Relaxed point defects in Pt2PdSi (Pnma)

Each is one defect in a periodic cell, named by the atoms that it adds and removes. Nearby atoms may have rearranged, and its site needn't be the most stable one. Unless it was free, the lattice is the bulk crystal's, which may come from another functional.

One Pd vacancy (Pd15Pt32Si16), relaxed in r2SCAN:
63
Lattice="0 0 10.7722 -5.8257 7.5087 5.3861 0 -15.0174 -21.5443" pbc="T T T"
Si -0.627 -13.14 -18.928
Pt -1.845 -11.658 -15.194
Pt -4.806 -7.11 -14.424
Pd -2.939 -9.373 -13.964
Si -0.623 -13.14 -13.618
Pt -1.043 -10.88 -12.494
Pt -3.965 -7.851 -11.736
Si -2.31 -9.364 -10.901
Si -3.628 -5.632 -10.656
Pd -0.023 -9.383 -10.271
Pt -1.868 -11.64 -9.803
Pt -1.911 -7.112 -9.807
Pt -4.813 -7.098 -9.082
Pt -4.813 -4.166 -9.082
Pd -2.924 -9.392 -8.557
Si -0.621 -5.632 -8.253
Pd -2.899 -5.632 -7.575
Pt -0.987 -10.993 -7.07
Pt -1.032 -7.911 -7.105
Pt -3.951 -7.896 -6.34
Pt -3.951 -3.367 -6.34
Pd -5.802 -5.632 -5.894
Si -2.295 -9.395 -5.528
Si -3.521 -5.632 -5.234
Pd -0.019 -9.4 -4.894
Pt -1.86 -7.124 -4.42
Pt -1.86 -4.139 -4.42
Pt -4.806 -4.153 -3.652
Pt -4.783 0.379 -3.662
Pd -2.939 -1.89 -3.192
Si -0.591 -5.632 -2.826
Si -5.228 -1.905 -2.546
Pd -2.878 -5.632 -2.21
Pt -1.031 -7.89 -1.72
Pt -1.031 -3.373 -1.72
Pt -3.965 -3.412 -0.963
Pt -3.948 -0.406 -0.976
Pd -5.787 1.877 -0.528
Si -2.31 -1.9 -0.129
Si -3.51 1.877 0.144
Pd -0.023 -1.88 0.501
Pt -1.911 -4.151 0.965
Pt -1.868 0.377 0.969
Pt -4.788 0.372 1.711
Pt -4.788 3.382 1.711
Pd -2.924 -1.871 2.216
Si -5.21 -1.887 2.835
Pd -2.918 1.877 3.167
Pt -1.032 -3.352 3.667
Pt -0.987 -0.27 3.702
Pt -3.94 -0.376 4.425
Pt -3.94 4.131 4.425
Pd -5.803 1.877 4.906
Si -2.295 -1.868 5.244
Si -3.5 1.877 5.52
Pd -0.019 -1.863 5.878
Pt -1.845 0.395 6.35
Pt -4.783 3.375 7.11
Si -5.228 5.659 8.227
Pd -2.902 1.877 8.579
Pt -1.043 -0.383 9.05
Pt -3.948 4.16 9.796
Si -5.21 5.641 13.607
